Relaxed crystal structures

LuSI (Pmmn), relaxed in r2SCAN:
{"group": "Pmmn", "origin": 2, "cell": {"a": 4.077, "b": 5.248, "c": 9.564}, "sites": [["Lu", "2b", 0.25, 0.75, 0.1136], ["S", "2a", 0.25, 0.25, 0.0688], ["I", "2a", 0.25, 0.25, 0.6588]]}

Lu2CdO2Br4 (P-3m1), relaxed in r2SCAN:
{"group": "P-3m1", "cell": {"a": 3.807, "c": 16.821}, "sites": [["Lu", "2d", "1/3", "2/3", 0.0813], ["O", "2d", "1/3", "2/3", 0.9506], ["Br", "2c", 0, 0, 0.1927], ["Br", "2d", "1/3", "2/3", 0.4012], ["Cd", "1b", 0, 0, 0.5]]}

Lu2HgO2Br4 (C2/m), relaxed in r2SCAN:
{"group": "C2/m", "cell": {"a": 5.374, "b": 5.355, "c": 15.109, "beta": 90.25}, "sites": [["Lu", "4i", 0.2509, 0, 0.0721], ["O", "4g", 0, 0.25, 0], ["Br", "4i", 0.7522, 0, 0.1813], ["Br", "4i", 0.3224, 0, 0.3857], ["Hg", "2c", 0, 0, 0.5]]}

LuSBr (R-3m), relaxed in r2SCAN:
{"group": "R-3m", "cell": {"a": 4.284, "c": 31.404}, "sites": [["Lu", "6c", 0, 0, 0.3913], ["S", "6c", 0, 0, 0.3012], ["Br", "6c", 0, 0, 0.1133]]}

Lu2ZnO2I4 (P-4m2), relaxed in r2SCAN:
{"group": "P-4m2", "cell": {"a": 3.92, "c": 16.329}, "sites": [["Lu", "2g", 0, 0.5, 0.0632], ["O", "1a", 0, 0, 0], ["O", "1b", 0.5, 0.5, 0], ["I", "2g", 0, 0.5, 0.8208], ["I", "2g", 0, 0.5, 0.3958], ["Zn", "1d", 0, 0, 0.5]]}

Lu2HgO2Cl4 (P-3m1), relaxed in r2SCAN:
{"group": "P-3m1", "cell": {"a": 3.747, "c": 15.806}, "sites": [["Lu", "2d", "1/3", "2/3", 0.0875], ["O", "2d", "1/3", "2/3", 0.9475], ["Cl", "2c", 0, 0, 0.1948], ["Cl", "2d", "1/3", "2/3", 0.4011], ["Hg", "1b", 0, 0, 0.5]]}
